Relaxed crystal structures

NiRe2O8 (C2/m), relaxed in r2SCAN+rVV10:
{"group": "C2/m", "cell": {"a": 9.581, "b": 5.712, "c": 5.7, "beta": 91.42}, "sites": [["Ni", "2a", 0, 0, 0], ["Re", "4i", 0.3273, 0, 0.2916], ["O", "4i", 0.1473, 0, 0.2529], ["O", "4i", 0.36, 0, 0.5883], ["O", "8j", 0.1057, 0.2494, 0.8344]]}

NiAs2O6 (P-31m), relaxed in r2SCAN+rVV10:
{"group": "P-31m", "cell": {"a": 4.765, "c": 4.398}, "sites": [["Ni", "1a", 0, 0, 0], ["As", "2d", "1/3", "2/3", 0.5], ["O", "6k", 0.3609, 0, 0.2713]]}

Sr2NiMoO6 (I4/m), relaxed in r2SCAN+rVV10:
{"group": "I4/m", "cell": {"a": 5.511, "c": 7.894}, "sites": [["Sr", "4d", 0, 0.5, 0.25], ["Ni", "2a", 0, 0, 0], ["Mo", "2b", 0, 0, 0.5], ["O", "4e", 0, 0, 0.2574], ["O", "8h", 0.2905, 0.224, 0]]}

La2NiPtO6 (P21/c), relaxed in r2SCAN+rVV10:
{"group": "P2_1/n", "cell": {"a": 5.553, "b": 5.625, "c": 7.874, "beta": 90.17}, "sites": [["La", "4e", 0.4898, 0.0475, 0.2506], ["Ni", "2a", 0, 0, 0], ["Pt", "2d", 0, 0, 0.5], ["O", "4e", 0.5853, 0.4833, 0.2498], ["O", "4e", 0.2071, 0.2935, 0.0454], ["O", "4e", 0.2048, 0.2917, 0.4544]]}

K2NiOsO6 (Fm-3m), relaxed in r2SCAN+rVV10:
{"group": "Fm-3m", "cell": {"a": 7.775}, "sites": [["K", "8c", 0.25, 0.25, 0.25], ["Ni", "4a", 0, 0, 0], ["Os", "4b", 0.5, 0.5, 0.5], ["O", "24e", 0.2619, 0, 0]]}

K2NiRuO6 (Fm-3m), relaxed in r2SCAN+rVV10:
{"group": "Fm-3m", "cell": {"a": 7.735}, "sites": [["K", "8c", 0.25, 0.25, 0.25], ["Ni", "4a", 0, 0, 0], ["Ru", "4b", 0.5, 0.5, 0.5], ["O", "24e", 0.2595, 0, 0]]}

NiSb2O6 (P42/mnm), relaxed in r2SCAN+rVV10:
{"group": "P4_2/mnm", "cell": {"a": 4.64, "c": 9.24}, "sites": [["Ni", "2a", 0, 0, 0], ["Sb", "4e", 0, 0, 0.3325], ["O", "4f", 0.3083, 0.3083, 0], ["O", "8j", 0.3027, 0.3027, 0.3293]]}

Na2NiOsO6 (P21/c), relaxed in r2SCAN+rVV10:
{"group": "P2_1/n", "cell": {"a": 5.25, "b": 5.337, "c": 7.486, "beta": 90.08}, "sites": [["Na", "4e", 0.4906, 0.0424, 0.2509], ["Ni", "2a", 0, 0, 0], ["Os", "2d", 0, 0, 0.5], ["O", "4e", 0.5778, 0.484, 0.2406], ["O", "4e", 0.2159, 0.3021, 0.0387], ["O", "4e", 0.1946, 0.2836, 0.4597]]}

Li2NiOsO6 (R3), relaxed in r2SCAN+rVV10:
{"group": "R3", "cell": {"a": 4.948, "c": 13.175}, "sites": [["Li", "3a", 0, 0, 0.285], ["Li", "3a", 0, 0, 0.7863], ["Ni", "3a", 0, 0, -0.0048], ["Os", "3a", 0, 0, 0.4927], ["O", "9b", 0.0451, 0.3522, 0.0743], ["O", "9b", 0.6739, 0.9658, 0.5697]]}

Na2NiOsO6 (P21/c), relaxed in PBE+U:
{"group": "P2_1/n", "cell": {"a": 5.408, "b": 5.486, "c": 7.7, "beta": 89.98}, "sites": [["Na", "4e", 0.4925, 0.0369, 0.2503], ["Ni", "2a", 0, 0, 0], ["Os", "2d", 0, 0, 0.5], ["O", "4e", 0.5752, 0.4835, 0.2354], ["O", "4e", 0.2234, 0.3048, 0.0371], ["O", "4e", 0.1916, 0.2765, 0.46]]}

Ac2NiPdO6 (P21/c), relaxed in r2SCAN+rVV10:
{"group": "P2_1/n", "cell": {"a": 5.695, "b": 5.579, "c": 7.906, "beta": 90}, "sites": [["Ac", "4e", 0.4975, 0.0066, 0.2503], ["Ni", "2a", 0, 0, 0], ["Pd", "2d", 0, 0, 0.5], ["O", "4e", 0.5603, 0.4992, 0.2512], ["O", "4e", 0.2417, 0.2571, 0.0331], ["O", "4e", 0.243, 0.2587, 0.467]]}

Ac2NiPdO6 (R-3), relaxed in r2SCAN+rVV10:
{"group": "R-3", "cell": {"a": 5.671, "c": 13.527}, "sites": [["Ac", "6c", 0, 0, 0.2497], ["Ni", "3a", 0, 0, 0], ["Pd", "3b", 0, 0, 0.5], ["O", "18f", 0.5523, 0.0011, 0.2504]]}

Ac2NiPdO6 (R-3), relaxed in PBE+U:
{"group": "R-3", "cell": {"a": 5.785, "c": 13.645}, "sites": [["Ac", "6c", 0, 0, 0.2504], ["Ni", "3a", 0, 0, 0], ["Pd", "3b", 0, 0, 0.5], ["O", "18f", 0.5621, 0.9942, 0.2499]]}
